Relaxed crystal structures

Li2MgGe (Fm-3m), relaxed in r2SCAN:
{"group": "Fm-3m", "cell": {"a": 6.301}, "sites": [["Li", "8c", 0.25, 0.25, 0.25], ["Mg", "4b", 0.5, 0.5, 0.5], ["Ge", "4a", 0, 0, 0]]}

Li2CaGe (Pmmn), relaxed in r2SCAN:
{"group": "Pmmn", "origin": 2, "cell": {"a": 4.605, "b": 5.757, "c": 6.33}, "sites": [["Li", "4e", 0.25, 0.5256, 0.9007], ["Ca", "2b", 0.25, 0.75, 0.4324], ["Ge", "2a", 0.25, 0.25, 0.241]]}

Li2CaGe (Fm-3m), relaxed in r2SCAN:
{"group": "Fm-3m", "cell": {"a": 6.59}, "sites": [["Li", "8c", 0.25, 0.25, 0.25], ["Ca", "4b", 0.5, 0.5, 0.5], ["Ge", "4a", 0, 0, 0]]}

Li2CaGe (P63/mmc), relaxed in r2SCAN:
{"group": "P6_3/mmc", "cell": {"a": 4.407, "c": 9.812}, "sites": [["Ge", "2a", 0, 0, 0], ["Ca", "2c", "1/3", "2/3", 0.25], ["Li", "4f", "1/3", "2/3", 0.5484]]}

Na2CdGe (P63/mmc), relaxed in r2SCAN:
{"group": "P6_3/mmc", "cell": {"a": 4.673, "c": 10.793}, "sites": [["Na", "4f", "1/3", "2/3", 0.595], ["Ge", "2b", 0, 0, 0.25], ["Cd", "2c", "1/3", "2/3", 0.25]]}

Na2CaGe (Pmmn), relaxed in r2SCAN:
{"group": "Pmmn", "origin": 2, "cell": {"a": 5.085, "b": 5.94, "c": 6.996}, "sites": [["Na", "4e", 0.25, 0.5053, 0.8832], ["Ca", "2b", 0.25, 0.75, 0.4506], ["Ge", "2a", 0.25, 0.25, 0.2846]]}

Li2MgGe (P4/mmm), relaxed in r2SCAN:
{"group": "P4/mmm", "cell": {"a": 4.511, "c": 13.054}, "sites": [["Ge", "1a", 0, 0, 0], ["Li", "1c", 0.5, 0.5, 0], ["Mg", "4i", 0, 0.5, 0.1376], ["Ge", "2h", 0.5, 0.5, 0.2545], ["Li", "2g", 0, 0, 0.2905], ["Li", "4i", 0, 0.5, 0.3884], ["Ge", "1b", 0, 0, 0.5], ["Li", "1d", 0.5, 0.5, 0.5]]}

Li2MgGe (R-3m), relaxed in r2SCAN:
{"group": "R-3m", "cell": {"a": 4.533, "c": 45.083}, "sites": [["Li", "3a", 0, 0, 0], ["Mg", "6c", 0, 0, 0.0665], ["Ge", "6c", 0, 0, 0.1252], ["Li", "6c", 0, 0, 0.1829], ["Li", "6c", 0, 0, 0.2354], ["Mg", "6c", 0, 0, 0.3104], ["Ge", "6c", 0, 0, 0.3738], ["Li", "6c", 0, 0, 0.4405], ["Li", "3b", 0, 0, 0.5]]}

Li2MgGe (Pmmn), relaxed in r2SCAN:
{"group": "Pmmn", "origin": 2, "cell": {"a": 4.415, "b": 5.331, "c": 5.82}, "sites": [["Li", "4e", 0.25, 0.5091, 0.8763], ["Mg", "2b", 0.25, 0.75, 0.4347], ["Ge", "2a", 0.25, 0.25, 0.2675]]}

Li2CdGe (Pmmn), relaxed in r2SCAN:
{"group": "Pmmn", "origin": 2, "cell": {"a": 4.536, "b": 5.847, "c": 5.045}, "sites": [["Li", "4e", 0.25, 0.5002, 0.8339], ["Cd", "2b", 0.25, 0.75, 0.3562], ["Ge", "2a", 0.25, 0.25, 0.3034]]}

Li2CdGe (I4/mmm), relaxed in r2SCAN:
{"group": "I4/mmm", "cell": {"a": 4.219, "c": 7.431}, "sites": [["Ge", "2a", 0, 0, 0], ["Cd", "2b", 0, 0, 0.5], ["Li", "4d", 0, 0.5, 0.25]]}

Li2ZnGe (Pmmn), relaxed in r2SCAN:
{"group": "Pmmn", "origin": 2, "cell": {"a": 4.308, "b": 5.558, "c": 4.917}, "sites": [["Li", "4e", 0.25, 0.497, 0.835], ["Zn", "2b", 0.25, 0.75, 0.3696], ["Ge", "2a", 0.25, 0.25, 0.3255]]}
